Relaxed structures from a DFT study of these cases:
- bis(ethylcyclopentadienyl)ruthenium adsorbed on a full inhibitor layer of HCOOH (bound by HCOOH + NH2* → CHO2* + NH3; 4.3 per nm²) on amorphous Si3N4 with 4.3 NH2 and 4.3 NH per nm²
- the reaction N-H* + Ru(EtCp)2 → N-Ru(EtCp)* + EtCpH (Ru(EtCp)2 = bis(ethylcyclopentadienyl)ruthenium) at a full inhibitor layer of HCOOH (bound by HCOOH + NH2* → CHO2* + NH3; 4.3 per nm²) on amorphous Si3N4 with 4.3 NH2 and 4.3 NH per nm²
- the reaction [CHO2]* + Ru(EtCp)2 → EtCp* + [CHO2]Ru(EtCp) (Ru(EtCp)2 = bis(ethylcyclopentadienyl)ruthenium) at a full inhibitor layer of HCOOH (bound by HCOOH + NH2* → CHO2* + NH3; 4.3 per nm²) on amorphous Si3N4 with 4.3 NH2 and 4.3 NH per nm²
- bis(ethylcyclopentadienyl)ruthenium adsorbed on a full inhibitor layer of HCOOH (bound by HCOOH + NH2* → CHO2* + NH3; 4.3 per nm²), less one molecule per cell, on amorphous Si3N4 with 4.3 NH2 and 4.3 NH per nm²
- the reaction N-H* + Ru(EtCp)2 → N-Ru(EtCp)* + EtCpH (Ru(EtCp)2 = bis(ethylcyclopentadienyl)ruthenium) at a full inhibitor layer of HCOOH (bound by HCOOH + NH2* → CHO2* + NH3; 4.3 per nm²), less one molecule per cell, on amorphous Si3N4 with 4.3 NH2 and 4.3 NH per nm²
- the reaction [CHO2]* + Ru(EtCp)2 → EtCp* + [CHO2]Ru(EtCp) (Ru(EtCp)2 = bis(ethylcyclopentadienyl)ruthenium) at a full inhibitor layer of HCOOH (bound by HCOOH + NH2* → CHO2* + NH3; 4.3 per nm²), less one molecule per cell, on amorphous Si3N4 with 4.3 NH2 and 4.3 NH per nm²

They can include metastable forms and reference structures, such as a clean host or a free molecule. Learned potentials proposed many of the starting structures, and made any amorphous part.

A slab (C11H31N41O8Si31), relaxed in r2SCAN+rVV10 with the first 39 atoms held:
122
Lattice="10.7284 0 0 0.5929 10.8538 0 0 0 27.5" pbc="T T F"
H 2.188 4.547 6
H 5.754 2.33 6.18
H 10.494 4.261 6.169
H 3.997 7.335 6.398
H 6.981 8.052 6.417
H 3.483 2.948 6.589
H 6.258 10.457 6.727
H 5.228 4.859 6.786
Si 1.007 4.577 6.898
H 1.956 8.568 7.009
H 10.335 1.802 7.178
N 3.734 6.919 7.282
Si 5.192 1.868 7.478
N 3.711 2.662 7.536
N 8.811 6.255 7.483
H 2.967 10.382 7.474
N 5.474 0.144 7.553
H 8.732 0.884 7.605
H 11.187 8.916 7.608
N 0.959 6.191 7.706
Si 7.428 7.49 7.714
N 8.138 0.096 7.828
Si 4.791 5.75 7.882
Si 2.231 7.385 7.867
N 10.335 8.554 8.019
N 1.193 3.546 8.275
Si 10.277 6.88 8.401
N 3.258 10.443 8.433
Si 10.619 2.415 8.501
N 6.178 6.616 8.522
Si 6.697 0.455 8.707
N 6.376 2.136 8.839
Si 2.889 3.427 8.774
Si 9.291 9.658 8.783
Si 8.696 4.95 8.914
N 7.897 8.588 8.904
N 9.094 3.269 8.985
N 3.942 4.813 9.137
N 2.371 7.853 9.543
Si 2.265 0.801 9.616
N 0.545 1.145 9.561
Si 3.482 9.261 9.632
Si 7.493 3.037 9.827
N 9.807 5.948 9.787
N 7.268 4.741 9.877
N 3.058 2.283 10.025
N 4.978 8.637 10.019
Si 6.634 8.921 10.033
Si 6.415 6.196 10.214
N 7.101 10.536 10.336
N 9.645 10.552 10.302
Si 3.916 5.085 10.828
N 3.436 10.564 10.794
Si 10.532 0.272 10.897
Si 1.957 7.069 11.101
N 7.024 7.59 11.084
N 5 6.281 11.225
N 2.281 5.329 11.271
N 7.771 2.487 11.463
Si 10.019 5.767 11.458
Si 8.429 10.346 11.497
Si 4.703 7.931 11.628
N 0.974 9.682 11.588
Si 3.627 2.457 11.659
N 4.623 3.798 11.663
N 11.101 7.069 11.741
N 10.496 4.126 11.888
N 3.034 7.985 12.137
N 4.738 1.267 12.203
Si 4.387 10.695 12.241
N 10.479 1.365 12.271
Si 9.425 2.754 12.274
N 8.959 8.879 12.319
Si 1.435 4.243 12.361
Si 10.635 8.589 12.421
Si 6.441 1.74 12.487
N 8.685 6.025 12.478
Si 7.941 7.524 12.487
H 4.881 4.136 12.586
N 5.287 9.267 12.598
N 2.193 2.703 12.655
Si 2.147 9.358 12.829
N 7.375 0.389 12.879
Si 1.248 1.355 13.308
N 2.968 10.812 13.286
H 8.736 5.544 13.385
H 5.499 9.125 13.577
H 7.868 10.719 13.736
O 6.242 2.816 13.783
O 9.026 2.876 13.883
O 1.37 5.059 13.855
O 7.052 7.577 13.93
N 0.856 8.84 13.852
O 3.588 5.372 14.137
C 2.44 5.581 14.445
H 0.849 8.256 14.673
C 5.73 2.389 14.943
C 8.607 3.612 14.895
O 8.543 4.816 14.935
C 7.711 7.681 15.096
H 10.232 10.851 15.072
O 5.566 1.234 15.242
C 0.788 1.279 15.162
O 8.9 7.816 15.202
H 2.792 3.31 15.289
H 2.149 6.232 15.28
H 1.481 0.453 15.39
C 10.173 0.781 15.587
H 5.488 3.239 15.597
H 8.332 2.976 15.741
H 7.014 7.638 15.944
C 1.126 2.331 16.176
C 2.483 2.94 16.27
H 3.199 2.137 16.494
C 9.817 1.422 16.72
C 10.838 2.392 17.073
H 1.848 4.802 17.188
H 8.919 1.235 17.296
C 2.609 4.031 17.323
H 3.589 4.509 17.278
H 10.818 3.012 17.96
H 2.482 3.623 18.327

A molecule (C8H10O2Ru), relaxed in r2SCAN+rVV10:
21
C8H10O2Ru
O 2.321 -0.437 -1.67
C 1.536 -0.806 -2.51
O 0.236 -0.588 -2.503
H 1.851 -1.384 -3.398
Ru -0.885 0.321 -1.185
C -1.594 0.168 0.791
C -0.184 0.487 0.766
C 0.939 -0.302 1.349
C 0.734 -1.81 1.279
C -0.065 1.745 0.073
C -1.382 2.179 -0.307
C -2.322 1.217 0.159
H -2.025 -0.735 1.195
H 1.853 -0.032 0.818
H 1.066 0.008 2.394
H 0.605 -2.126 0.242
H -0.143 -2.128 1.846
H 1.599 -2.332 1.686
H 0.865 2.25 -0.146
H -1.617 3.066 -0.875
H -3.388 1.24 -0.006

A molecule (C8H10O2Ru), relaxed in r2SCAN+rVV10:
21
C8H10O2Ru
O 0.556 0.437 -2.502
C 0.219 1.621 -2.797
O -0.547 2.281 -2.04
H 0.597 2.079 -3.724
Ru -0.786 0.522 -0.815
C -0.88 -1.258 0.334
C -0.113 -0.245 1.001
C 1.321 -0.316 1.407
C 2.176 -1.19 0.497
C -0.997 0.881 1.228
C -2.279 0.572 0.692
C -2.191 -0.737 0.111
H -0.515 -2.215 -0.005
H 1.72 0.702 1.433
H 1.37 -0.69 2.438
H 1.856 -2.233 0.532
H 3.222 -1.156 0.803
H 2.106 -0.85 -0.538
H -0.709 1.812 1.695
H -3.143 1.219 0.678
H -2.982 -1.238 -0.428

A slab (C18H42N42O8RuSi31), relaxed in r2SCAN+rVV10 with the first 39 atoms held:
142
Lattice="10.7284 0 0 0.5929 10.8538 0 0 0 30" pbc="T T F"
H 2.188 4.547 6
H 5.754 2.33 6.18
H 10.494 4.261 6.169
H 3.997 7.335 6.398
H 6.981 8.052 6.417
H 3.483 2.948 6.589
H 6.258 10.457 6.727
H 5.228 4.859 6.786
Si 1.007 4.577 6.898
H 1.956 8.568 7.009
H 10.335 1.802 7.178
N 3.734 6.919 7.282
Si 5.192 1.868 7.478
N 3.711 2.662 7.536
N 8.811 6.255 7.483
H 2.967 10.382 7.474
N 5.474 0.144 7.553
H 8.732 0.884 7.606
H 11.187 8.916 7.608
N 0.959 6.191 7.706
Si 7.428 7.49 7.714
N 8.138 0.096 7.828
Si 4.791 5.75 7.882
Si 2.231 7.385 7.867
N 10.335 8.554 8.019
N 1.193 3.546 8.275
Si 10.277 6.88 8.401
N 3.258 10.443 8.433
Si 10.619 2.415 8.501
N 6.178 6.616 8.522
Si 6.697 0.455 8.707
N 6.376 2.136 8.839
Si 2.889 3.427 8.774
Si 9.291 9.658 8.783
Si 8.696 4.95 8.914
N 7.897 8.588 8.904
N 9.094 3.269 8.985
N 3.942 4.813 9.137
N 2.371 7.853 9.543
Si 2.262 0.796 9.615
N 0.538 1.139 9.569
Si 3.483 9.262 9.635
Si 7.496 3.031 9.841
N 9.802 5.956 9.792
N 7.271 4.74 9.884
N 3.088 2.257 9.988
N 4.977 8.637 10.028
Si 6.637 8.912 10.034
Si 6.418 6.196 10.212
N 7.095 10.527 10.337
N 9.637 10.518 10.321
Si 3.927 5.101 10.827
N 3.417 10.563 10.81
Si 10.52 0.258 10.899
Si 1.952 7.081 11.106
N 7.061 7.576 11.066
N 5.009 6.296 11.242
N 2.292 5.351 11.27
N 7.807 2.481 11.468
Si 10.024 5.755 11.46
Si 8.407 10.336 11.511
Si 3.684 2.452 11.603
N 4.66 3.797 11.588
Si 4.686 7.944 11.639
N 0.949 9.68 11.625
N 11.096 7.064 11.754
N 10.515 4.118 11.852
N 4.747 1.269 12.233
N 3.021 7.999 12.15
N 10.494 1.359 12.278
Si 9.436 2.753 12.259
Si 1.453 4.242 12.324
Si 4.382 10.71 12.257
Si 10.618 8.574 12.447
N 8.931 8.859 12.388
N 2.225 2.711 12.532
H 5.018 4.055 12.506
N 8.714 6.012 12.527
Si 7.916 7.49 12.509
Si 6.458 1.792 12.584
N 5.27 9.277 12.606
N 7.386 0.393 12.887
Si 2.126 9.364 12.856
Si 1.31 1.399 13.176
N 2.933 10.839 13.308
H 8.648 5.436 13.361
H 5.565 9.157 13.568
H 7.823 10.676 13.71
O 9.045 3.109 13.846
N 6.191 2.827 13.894
O 1.4 4.924 13.885
O 6.934 7.534 13.874
N 0.848 8.808 13.887
O 3.619 5.272 14.155
H 6.825 3.512 14.275
H 5.317 2.791 14.398
C 2.484 5.305 14.559
H 0.938 8.137 14.636
H 9.044 1.231 14.667
O 0.794 1.796 14.721
C 6.602 6.564 14.745
C 8.981 2.295 14.925
O 7.234 5.563 14.946
H 4.579 0.411 15.112
H 5.667 6.812 15.26
H 3.613 8.345 15.264
O 2.76 2.413 15.641
H 2.21 5.672 15.561
C 1.571 2.248 15.711
C 5.7 10.532 15.708
H 7.211 0.458 15.766
O 8.854 2.724 16.035
H 3.054 9.846 15.971
C 7.094 10.548 16.044
C 3.669 8.966 16.176
C 5.088 9.406 16.359
H 0.962 2.458 16.602
H 4.89 3.154 16.717
C 7.351 9.434 16.904
H 6.598 3.071 17.143
C 6.119 8.737 17.101
H 2.035 7.954 17.179
C 3.093 8.176 17.343
H 8.306 9.164 17.328
H 3.617 7.228 17.487
C 5.591 3.178 17.554
H 5.713 5.335 17.578
H 5.989 7.851 17.706
Ru 5.929 10.789 17.842
H 3.093 1.752 18.242
C 5.472 4.525 18.269
H 3.179 8.747 18.269
C 5.299 2.018 18.454
H 4.46 4.682 18.649
C 4.014 1.436 18.706
H 6.16 4.586 19.114
C 6.245 1.304 19.258
H 7.308 1.496 19.284
C 4.169 0.372 19.645
C 5.553 0.289 19.987
H 3.974 10.604 20.039
H 6.588 10.44 20.677

A slab (C18H42N42O8RuSi31), relaxed in r2SCAN+rVV10 with the first 39 atoms held:
142
Lattice="10.7284 0 0 0.5929 10.8538 0 0 0 30" pbc="T T F"
H 2.188 4.547 6
H 5.754 2.33 6.18
H 10.494 4.261 6.169
H 3.997 7.335 6.398
H 6.981 8.052 6.418
H 3.483 2.948 6.589
H 6.258 10.457 6.727
H 5.228 4.859 6.786
Si 1.007 4.577 6.898
H 1.956 8.568 7.009
H 10.335 1.802 7.178
N 3.734 6.919 7.282
Si 5.192 1.868 7.478
N 3.711 2.662 7.536
N 8.811 6.255 7.483
H 2.967 10.382 7.474
N 5.474 0.144 7.553
H 8.732 0.884 7.606
H 11.187 8.916 7.608
N 0.959 6.191 7.706
Si 7.428 7.49 7.714
N 8.138 0.096 7.828
Si 4.791 5.75 7.882
Si 2.231 7.385 7.867
N 10.335 8.554 8.019
N 1.193 3.546 8.275
Si 10.277 6.88 8.401
N 3.258 10.443 8.433
Si 10.619 2.415 8.501
N 6.178 6.616 8.522
Si 6.697 0.455 8.707
N 6.376 2.136 8.839
Si 2.889 3.427 8.774
Si 9.291 9.658 8.783
Si 8.696 4.95 8.914
N 7.897 8.588 8.904
N 9.094 3.269 8.985
N 3.942 4.813 9.137
N 2.371 7.853 9.543
Si 2.267 0.797 9.614
N 0.545 1.146 9.571
Si 3.485 9.261 9.634
Si 7.495 3.031 9.841
N 9.799 5.958 9.791
N 7.27 4.739 9.883
N 3.091 2.259 9.989
N 4.981 8.64 10.03
Si 6.641 8.912 10.039
Si 6.416 6.193 10.215
N 7.098 10.528 10.339
N 9.64 10.542 10.31
Si 3.923 5.097 10.826
N 3.427 10.563 10.805
Si 10.527 0.261 10.896
Si 1.951 7.079 11.109
N 7.052 7.575 11.08
N 5.002 6.295 11.236
N 2.291 5.348 11.277
N 7.802 2.478 11.468
Si 10.02 5.756 11.457
Si 8.417 10.35 11.503
Si 3.683 2.454 11.606
N 4.661 3.797 11.591
Si 4.687 7.941 11.636
N 0.96 9.675 11.6
N 10.506 4.115 11.85
N 11.095 7.06 11.76
N 4.751 1.267 12.229
N 3.022 7.997 12.15
Si 4.391 10.706 12.249
N 10.496 1.355 12.286
Si 9.433 2.749 12.261
Si 1.444 4.239 12.328
N 8.949 8.874 12.348
Si 10.626 8.582 12.443
N 2.223 2.71 12.537
H 5.01 4.062 12.509
N 8.687 5.999 12.508
Si 7.937 7.511 12.502
Si 6.455 1.792 12.582
N 5.277 9.269 12.613
Si 2.128 9.372 12.844
N 7.395 0.4 12.892
Si 1.315 1.396 13.182
N 2.943 10.839 13.297
H 8.794 5.512 13.391
H 5.441 9.102 13.6
H 7.865 10.683 13.717
O 9.028 3.102 13.848
N 6.174 2.83 13.89
O 1.349 4.92 13.885
O 7.027 7.575 13.929
N 0.849 8.841 13.872
O 3.571 5.129 14.208
H 6.85 3.444 14.311
H 5.304 2.785 14.401
C 2.433 5.258 14.583
H 9.078 1.248 14.729
O 0.825 1.778 14.742
H 3.68 7.691 14.718
H 0.919 8.233 14.675
C 8.962 2.315 14.948
C 7.668 7.565 15.108
O 8.866 7.491 15.222
H 4.243 10.295 15.31
H 2.157 5.693 15.557
C 4.124 8.068 15.628
C 1.658 2.081 15.748
O 2.854 2.155 15.665
H 6.961 7.637 15.944
C 4.459 9.43 15.923
O 8.769 2.778 16.034
H 6.359 0.333 16.137
H 0.793 10.269 16.352
H 1.084 2.264 16.667
C 4.525 7.266 16.743
H 11.089 7.631 16.697
H 4.429 6.192 16.815
C 6.465 0.137 17.208
C 5.073 9.478 17.217
C 1.093 9.688 17.213
H 7.739 10.146 17.334
C 0.888 8.284 17.379
Ru 3.033 8.717 17.394
H 4.435 0.7 17.669
H 6.929 1.018 17.653
C 5.109 8.137 17.719
C 5.687 10.696 17.828
C 1.765 10.169 18.379
H 1.483 0.334 18.564
C 1.437 7.904 18.642
H 5.522 7.839 18.672
H 5.785 10.557 18.908
H 1.44 6.905 19.051
C 1.981 9.07 19.272
H 3.875 7.433 20.48
C 2.587 9.166 20.638
H 3.373 9.927 20.619
C 3.141 7.851 21.171
H 2.349 7.112 21.303
H 1.821 9.539 21.33
H 3.622 7.997 22.139

A slab (C18H42N42O8RuSi31), relaxed in r2SCAN+rVV10 with the first 39 atoms held:
142
Lattice="10.7284 0 0 0.5929 10.8538 0 0 0 30" pbc="T T F"
H 2.188 4.547 6
H 5.754 2.33 6.18
H 10.494 4.261 6.169
H 3.997 7.335 6.398
H 6.981 8.052 6.417
H 3.483 2.948 6.589
H 6.258 10.457 6.727
H 5.228 4.859 6.786
Si 1.007 4.577 6.898
H 1.956 8.568 7.009
H 10.335 1.802 7.178
N 3.734 6.919 7.282
Si 5.192 1.868 7.478
N 3.711 2.662 7.536
N 8.811 6.255 7.483
H 2.967 10.382 7.474
N 5.474 0.144 7.553
H 8.732 0.884 7.606
H 11.187 8.916 7.608
N 0.959 6.191 7.706
Si 7.428 7.49 7.714
N 8.138 0.096 7.828
Si 4.791 5.75 7.882
Si 2.231 7.385 7.867
N 10.335 8.554 8.019
N 1.193 3.546 8.275
Si 10.277 6.88 8.401
N 3.258 10.443 8.433
Si 10.619 2.415 8.501
N 6.178 6.616 8.522
Si 6.697 0.455 8.707
N 6.376 2.136 8.839
Si 2.889 3.427 8.774
Si 9.291 9.658 8.783
Si 8.696 4.95 8.914
N 7.897 8.588 8.904
N 9.094 3.269 8.985
N 3.942 4.813 9.137
N 2.371 7.853 9.543
Si 2.262 0.796 9.615
N 0.538 1.139 9.568
Si 3.483 9.262 9.636
Si 7.496 3.032 9.84
N 9.802 5.955 9.792
N 7.27 4.74 9.884
N 3.087 2.257 9.988
N 4.976 8.638 10.031
Si 6.637 8.912 10.034
Si 6.418 6.196 10.213
N 7.095 10.527 10.336
N 9.638 10.519 10.318
Si 3.926 5.099 10.827
N 3.417 10.563 10.812
Si 10.521 0.258 10.898
Si 1.952 7.079 11.106
N 7.058 7.576 11.069
N 5.008 6.295 11.242
N 2.292 5.35 11.27
N 7.808 2.482 11.466
Si 10.025 5.754 11.46
Si 8.409 10.338 11.508
Si 3.683 2.451 11.604
N 4.659 3.795 11.586
Si 4.686 7.944 11.641
N 0.95 9.679 11.621
N 11.096 7.063 11.752
N 10.515 4.117 11.853
N 4.747 1.267 12.233
N 3.021 7.998 12.151
N 10.494 1.357 12.277
Si 9.436 2.752 12.261
Si 1.453 4.241 12.325
Si 4.383 10.709 12.259
Si 10.618 8.574 12.443
N 8.932 8.86 12.383
N 2.224 2.708 12.535
H 5.018 4.053 12.503
N 8.715 6.014 12.526
Si 7.918 7.492 12.508
Si 6.459 1.794 12.577
N 5.269 9.275 12.611
N 7.389 0.395 12.883
Si 2.125 9.363 12.854
Si 1.306 1.398 13.179
N 2.932 10.837 13.312
H 8.633 5.427 13.35
H 5.558 9.158 13.576
H 7.827 10.677 13.705
O 9.046 3.11 13.847
N 6.193 2.839 13.879
O 1.403 4.923 13.886
O 6.955 7.549 13.888
N 0.846 8.809 13.883
O 3.623 5.266 14.149
H 6.816 3.547 14.236
H 5.322 2.801 14.389
C 2.49 5.3 14.558
H 0.93 8.148 14.641
H 9.007 1.241 14.689
O 0.781 1.789 14.722
C 6.629 6.59 14.772
C 8.971 2.309 14.936
O 7.198 5.541 14.907
H 4.156 0.304 15.262
H 5.765 6.899 15.371
H 6.778 0.87 15.493
H 2.22 5.66 15.563
C 1.534 2.257 15.724
O 2.72 2.447 15.671
H 3.736 8.078 15.732
C 5.483 10.563 15.787
C 6.882 10.851 15.894
O 8.86 2.753 16.04
H 2.591 10.281 16.016
C 5.209 9.377 16.549
H 0.908 2.45 16.606
H 4.866 3.296 16.724
C 3.894 8.667 16.651
C 7.482 9.844 16.714
H 1.771 9.027 16.946
C 2.701 9.594 16.857
H 8.526 9.786 16.982
H 6.582 3.289 17.124
C 6.451 8.942 17.118
H 3.952 7.942 17.469
C 5.578 3.355 17.551
H 5.576 5.52 17.56
H 6.58 8.067 17.74
H 2.84 10.183 17.765
Ru 5.41 0.104 17.856
H 3.143 1.875 18.317
C 5.41 4.699 18.262
C 5.348 2.19 18.462
H 4.405 4.802 18.678
C 4.085 1.58 18.755
H 6.123 4.806 19.081
C 6.334 1.501 19.239
H 7.391 1.722 19.235
C 4.292 0.524 19.693
C 5.688 0.473 19.991
H 4.123 10.742 20.116
H 6.758 10.644 20.677

A slab (C4H24N42O8Si31), relaxed in r2SCAN+rVV10 with the first 39 atoms held:
109
Lattice="10.7284 0 0 0.5929 10.8538 0 0 0 25" pbc="T T F"
H 2.188 4.547 6
H 5.754 2.33 6.18
H 10.494 4.261 6.169
H 3.997 7.335 6.398
H 6.981 8.052 6.418
H 3.483 2.948 6.589
H 6.258 10.457 6.727
H 5.228 4.859 6.786
Si 1.007 4.577 6.898
H 1.956 8.568 7.009
H 10.335 1.802 7.179
N 3.734 6.919 7.282
Si 5.192 1.868 7.478
N 3.711 2.662 7.536
N 8.811 6.255 7.483
H 2.967 10.382 7.474
N 5.474 0.144 7.553
H 8.732 0.884 7.606
H 11.187 8.916 7.608
N 0.959 6.191 7.706
Si 7.428 7.49 7.714
N 8.138 0.096 7.828
Si 4.791 5.75 7.882
Si 2.231 7.385 7.867
N 10.335 8.554 8.019
N 1.193 3.546 8.275
Si 10.277 6.88 8.401
N 3.258 10.443 8.433
Si 10.619 2.415 8.501
N 6.178 6.616 8.522
Si 6.697 0.455 8.707
N 6.376 2.136 8.839
Si 2.889 3.427 8.774
Si 9.291 9.658 8.783
Si 8.696 4.95 8.914
N 7.897 8.588 8.904
N 9.094 3.269 8.985
N 3.942 4.813 9.137
N 2.371 7.853 9.543
Si 2.265 0.798 9.611
N 0.543 1.137 9.555
Si 3.48 9.264 9.636
Si 7.495 3.032 9.844
N 9.804 5.951 9.793
N 7.27 4.741 9.884
N 3.089 2.258 9.986
N 4.977 8.643 10.028
Si 6.639 8.919 10.036
Si 6.421 6.199 10.215
N 7.101 10.532 10.341
N 9.641 10.522 10.311
Si 3.928 5.096 10.826
N 3.421 10.569 10.809
Si 10.527 0.253 10.883
Si 1.952 7.073 11.109
N 7.051 7.585 11.072
N 5.009 6.294 11.247
N 2.298 5.342 11.286
N 7.806 2.48 11.471
Si 10.013 5.759 11.465
Si 8.419 10.343 11.512
Si 3.682 2.448 11.602
N 4.665 3.79 11.578
Si 4.683 7.949 11.632
N 0.964 9.679 11.613
N 11.097 7.057 11.755
N 10.506 4.125 11.891
N 3.022 7.99 12.148
N 4.749 1.27 12.24
N 10.495 1.356 12.246
Si 9.434 2.745 12.26
Si 1.455 4.234 12.342
Si 4.385 10.708 12.257
Si 10.632 8.578 12.435
N 8.955 8.869 12.361
N 2.222 2.693 12.535
H 5.026 4.049 12.491
N 8.683 6.019 12.509
Si 7.926 7.52 12.504
Si 6.462 1.783 12.593
N 5.264 9.273 12.616
N 7.389 0.388 12.891
Si 2.133 9.358 12.856
Si 1.286 1.381 13.166
N 2.939 10.834 13.315
H 8.704 5.515 13.397
H 5.428 9.116 13.606
H 7.974 10.729 13.76
N 6.196 2.838 13.89
O 9.04 2.907 13.868
O 1.4 4.92 13.9
O 7.077 7.659 13.93
N 0.853 8.808 13.877
H 5.294 2.925 14.332
H 6.887 3.449 14.288
O 3.611 4.754 14.305
H 6.302 5.804 14.395
C 6.149 6.885 14.526
C 2.496 5.06 14.649
H 0.936 8.141 14.631
O 0.801 1.823 14.696
C 9.198 3.654 14.955
O 8.678 4.736 15.092
O 5.247 7.369 15.149
H 2.257 5.484 15.633
H 2.49 1.284 15.735
H 9.802 3.169 15.728
C 1.589 1.916 15.784
O 1.301 2.612 16.714

A slab (C4H24N42O8Si31), relaxed in r2SCAN+rVV10 with the first 39 atoms held:
109
Lattice="10.7284 0 0 0.5929 10.8538 0 0 0 25" pbc="T T F"
H 2.188 4.547 6
H 5.754 2.33 6.18
H 10.494 4.261 6.169
H 3.997 7.335 6.398
H 6.981 8.052 6.418
H 3.483 2.948 6.589
H 6.258 10.457 6.727
H 5.228 4.859 6.786
Si 1.007 4.577 6.898
H 1.956 8.568 7.009
H 10.335 1.802 7.179
N 3.734 6.919 7.282
Si 5.192 1.868 7.478
N 3.711 2.662 7.536
N 8.811 6.255 7.483
H 2.967 10.382 7.474
N 5.474 0.144 7.553
H 8.732 0.884 7.606
H 11.187 8.916 7.608
N 0.959 6.191 7.706
Si 7.428 7.49 7.714
N 8.138 0.096 7.828
Si 4.791 5.75 7.882
Si 2.231 7.385 7.867
N 10.335 8.554 8.019
N 1.193 3.546 8.275
Si 10.277 6.88 8.401
N 3.258 10.443 8.433
Si 10.619 2.415 8.501
N 6.178 6.616 8.522
Si 6.697 0.455 8.707
N 6.376 2.136 8.839
Si 2.889 3.427 8.774
Si 9.291 9.658 8.783
Si 8.696 4.95 8.914
N 7.897 8.588 8.904
N 9.094 3.269 8.985
N 3.942 4.813 9.137
N 2.371 7.853 9.543
Si 2.271 0.798 9.613
N 0.549 1.144 9.557
Si 3.478 9.263 9.639
Si 7.491 3.035 9.847
N 9.799 5.959 9.791
N 7.271 4.748 9.887
N 3.097 2.261 9.99
N 4.977 8.641 9.999
Si 6.626 8.932 10.017
Si 6.405 6.2 10.218
N 7.099 10.537 10.34
N 9.645 10.536 10.297
Si 3.923 5.084 10.824
N 3.415 10.567 10.814
Si 10.528 0.26 10.877
Si 1.984 7.076 11.109
N 6.974 7.623 11.126
N 4.986 6.292 11.211
N 2.3 5.339 11.294
N 7.791 2.489 11.477
Si 10.029 5.764 11.456
Si 8.424 10.335 11.493
Si 3.671 2.446 11.616
N 4.649 3.794 11.621
Si 4.744 7.949 11.636
N 0.969 9.686 11.604
N 0.396 7.053 11.742
N 10.498 4.124 11.875
N 3.056 8.014 12.135
N 4.732 1.256 12.242
N 10.468 1.357 12.245
Si 9.418 2.758 12.25
Si 1.445 4.231 12.341
N 8.982 8.861 12.304
Si 4.353 10.706 12.281
Si 10.65 8.57 12.408
N 2.197 2.686 12.524
H 4.992 4.092 12.531
N 8.703 6.029 12.496
Si 7.954 7.523 12.499
Si 6.437 1.774 12.593
N 5.201 9.269 12.688
Si 2.134 9.356 12.85
N 7.278 0.306 12.871
H 6.105 9.436 13.107
Si 1.26 1.387 13.169
N 2.905 10.844 13.321
H 8.769 5.533 13.392
H 7.682 0.09 13.771
N 6.213 2.775 13.94
O 9 2.848 13.86
O 1.356 4.909 13.892
N 0.853 8.789 13.865
O 7.217 7.74 14
H 6.744 3.615 14.098
O 6.101 5.789 14.131
H 5.281 2.888 14.314
O 3.438 4.434 14.627
C 6.457 6.826 14.618
H 0.946 8.08 14.579
O 0.764 1.836 14.694
C 2.325 4.853 14.809
C 9.153 3.574 14.96
O 9.043 4.775 15.01
H 6.198 7.155 15.633
H 2.332 1.097 15.793
H 9.355 2.953 15.838
H 1.966 5.239 15.774
C 1.451 1.754 15.851
O 1.101 2.341 16.832
